Relaxed crystal structures

Pr2OCl3 (C2/m), relaxed in r2SCAN+rVV10:
{"group": "C2/m", "cell": {"a": 15.5, "b": 4.096, "c": 10.383, "beta": 116.88}, "sites": [["Pr", "4i", 0.0898, 0, 0.4472], ["Pr", "4i", 0.3657, 0, 0.207], ["O", "4i", 0.0833, 0, 0.6732], ["Cl", "4i", 0.1604, 0, 0.0159], ["Cl", "4i", 0.2669, 0, 0.3843], ["Cl", "4i", 0.4462, 0, 0.7716]]}

PrCuO2 (R-3m), relaxed in r2SCAN+rVV10:
{"group": "R-3m", "cell": {"a": 3.782, "c": 16.979}, "sites": [["Cu", "3a", 0, 0, 0], ["Pr", "3b", 0, 0, 0.5], ["O", "6c", 0, 0, 0.1055]]}

PrCuO2 (R-3m), relaxed in r2SCANh:
{"group": "R-3m", "cell": {"a": 3.788, "c": 17.029}, "sites": [["Cu", "3a", 0, 0, 0], ["Pr", "3b", 0, 0, 0.5], ["O", "6c", 0, 0, 0.1055]]}

PrAuO2 (R-3m), relaxed in r2SCAN+rVV10:
{"group": "R-3m", "cell": {"a": 3.806, "c": 17.963}, "sites": [["Au", "3a", 0, 0, 0], ["Pr", "3b", 0, 0, 0.5], ["O", "6c", 0, 0, 0.1113]]}

PrAgO2 (R-3m), relaxed in r2SCAN+rVV10:
{"group": "R-3m", "cell": {"a": 3.745, "c": 18.578}, "sites": [["Ag", "3a", 0, 0, 0], ["Pr", "3b", 0, 0, 0.5], ["O", "6c", 0, 0, 0.1095]]}

Pr2Pt2O7 (Fd-3m), relaxed in r2SCAN+rVV10:
{"group": "Fd-3m", "origin": 2, "cell": {"a": 10.456}, "sites": [["Pr", "16d", 0.5, 0.5, 0.5], ["Pt", "16c", 0, 0, 0], ["O", "48f", 0.3327, 0.125, 0.125], ["O", "8b", 0.375, 0.375, 0.375]]}

PrRhO3 (Pnma), relaxed in r2SCAN+rVV10:
{"group": "Pnma", "cell": {"a": 5.808, "b": 7.827, "c": 5.391}, "sites": [["Pr", "4c", 0.0724, 0.25, 0.9777], ["Rh", "4b", 0, 0, 0.5], ["O", "4c", 0.472, 0.25, 0.102], ["O", "8d", 0.302, 0.0501, 0.6886]]}

Pr2O2Te (I4/mmm), relaxed in r2SCAN+rVV10:
{"group": "I4/mmm", "cell": {"a": 4.082, "c": 12.967}, "sites": [["Te", "2a", 0, 0, 0], ["Pr", "4e", 0, 0, 0.3413], ["O", "4d", 0, 0.5, 0.25]]}

Pr2O2S (P63/mmc), relaxed in r2SCAN+rVV10:
{"group": "P6_3/mmc", "cell": {"a": 3.983, "c": 13.963}, "sites": [["Pr", "4f", "1/3", "2/3", 0.1087], ["O", "4f", "1/3", "2/3", 0.564], ["S", "2b", 0, 0, 0.25]]}

Pr2O2S (I4/mmm), relaxed in r2SCAN+rVV10:
{"group": "I4/mmm", "cell": {"a": 3.92, "c": 12.426}, "sites": [["Pr", "4e", 0, 0, 0.351], ["O", "4d", 0, 0.5, 0.25], ["S", "2a", 0, 0, 0]]}
